Relaxed structures: Pm-3m YMg(110) on F-43m CdTe(110)

3 cells of YMg(110) on 2 of CdTe(110), with [1-11] along [001]; the film is strained by −0.9% and −0.9% in the plane and +0.5% along its normal. The learned potential PET-MAD placed the film on the substrate, for up to three pairs of terminations. DFT then relaxed up to 6 Å on each side of the interface, with the rest of the substrate held and the rest of the film rigid, and the same atoms of each slab alone.

The interface (20 Cd, 15 Mg, 20 Te and 15 Y atoms), relaxed in r2SCAN+rVV10:
70
Lattice="0 6.5269 0 -9.2304 0 0 0 0 48" pbc="T T F"
Te -4.618 5.041 6.905
Te -0.002 5.041 6.905
Cd -6.927 3.733 7.711
Cd -2.311 3.733 7.711
Cd -4.616 6.459 9.325
Cd -0.001 6.459 9.325
Te -6.926 1.579 9.453
Te -2.31 1.579 9.453
Cd -6.923 3.264 11.715
Cd -2.308 3.264 11.715
Te -4.615 4.895 11.715
Te 0 4.895 11.715
Cd -4.615 0 14.023
Cd 0 0 14.023
Te -6.923 1.632 14.023
Te -2.308 1.632 14.023
Cd -6.923 3.264 16.33
Cd -2.308 3.264 16.33
Te -4.615 4.895 16.33
Te 0 4.895 16.33
Cd -4.615 0 18.638
Cd 0 0 18.638
Te -6.923 1.632 18.638
Te -2.308 1.632 18.638
Cd -6.923 3.264 20.946
Cd -2.308 3.264 20.946
Te -4.615 4.895 20.946
Te 0 4.895 20.946
Cd -4.615 0 23.253
Cd 0 0 23.253
Te -6.923 1.632 23.253
Te -2.308 1.632 23.253
Cd -2.158 3.479 25.325
Te -4.681 4.732 25.399
Cd -7.042 3.129 25.68
Te -9.137 5.096 25.69
Te -6.892 1.365 27.998
Te -1.898 2.522 28.063
Cd -4.428 5.476 28.068
Cd -1.346 5.957 28.145
Mg -5.95 3.235 30.096
Mg -2.944 0.936 30.238
Y -9 1.931 30.223
Y -2.844 4.227 30.403
Mg -8.923 5.178 30.458
Y -5.954 6.458 30.506
Y -7.425 4.124 32.948
Mg -7.529 0.912 33.035
Y -4.377 2.023 32.951
Mg -1.258 3.111 32.977
Y -1.326 6.399 33.012
Mg -4.375 5.28 33.074
Mg -2.845 0.929 35.67
Y -8.998 2.017 35.67
Mg -5.921 3.104 35.67
Y -2.845 4.192 35.67
Mg -8.998 5.28 35.67
Y -5.921 6.368 35.67
Mg -7.46 0.93 38.307
Mg -1.306 3.106 38.307
Mg -4.383 5.282 38.307
Y -4.386 2.016 38.4
Y -7.463 4.192 38.4
Y -1.309 6.368 38.4
Y -9.003 2.016 40.918
Y -2.85 4.191 40.918
Y -5.927 6.367 40.918
Mg -2.849 0.93 41.082
Mg -5.926 3.105 41.082
Mg -9.003 5.281 41.082

The strained slab of Pm-3m YMg(110) alone (15 Mg and 15 Y atoms), relaxed in r2SCAN+rVV10:
30
Lattice="0 6.5269 0 -9.2304 0 0 0 0 24" pbc="T T F"
Mg -2.885 0.91 6.586
Mg -5.962 3.086 6.586
Mg -9.039 5.261 6.586
Y -9.04 1.995 6.756
Y -2.886 4.171 6.756
Y -5.963 6.347 6.756
Y -4.422 1.996 9.268
Y -7.499 4.172 9.268
Y -1.345 6.348 9.268
Mg -7.496 0.91 9.367
Mg -1.342 3.086 9.367
Mg -4.419 5.261 9.367
Mg -2.881 0.909 12.002
Y -9.034 1.996 12.002
Mg -5.958 3.084 12.002
Y -2.881 4.172 12.002
Mg -9.034 5.26 12.002
Y -5.958 6.348 12.002
Mg -7.496 0.91 14.638
Mg -1.343 3.086 14.638
Mg -4.419 5.262 14.638
Y -4.422 1.996 14.731
Y -7.499 4.172 14.731
Y -1.346 6.348 14.731
Y -9.04 1.995 17.25
Y -2.886 4.171 17.25
Y -5.963 6.347 17.25
Mg -2.885 0.91 17.414
Mg -5.962 3.085 17.414
Mg -9.039 5.261 17.414
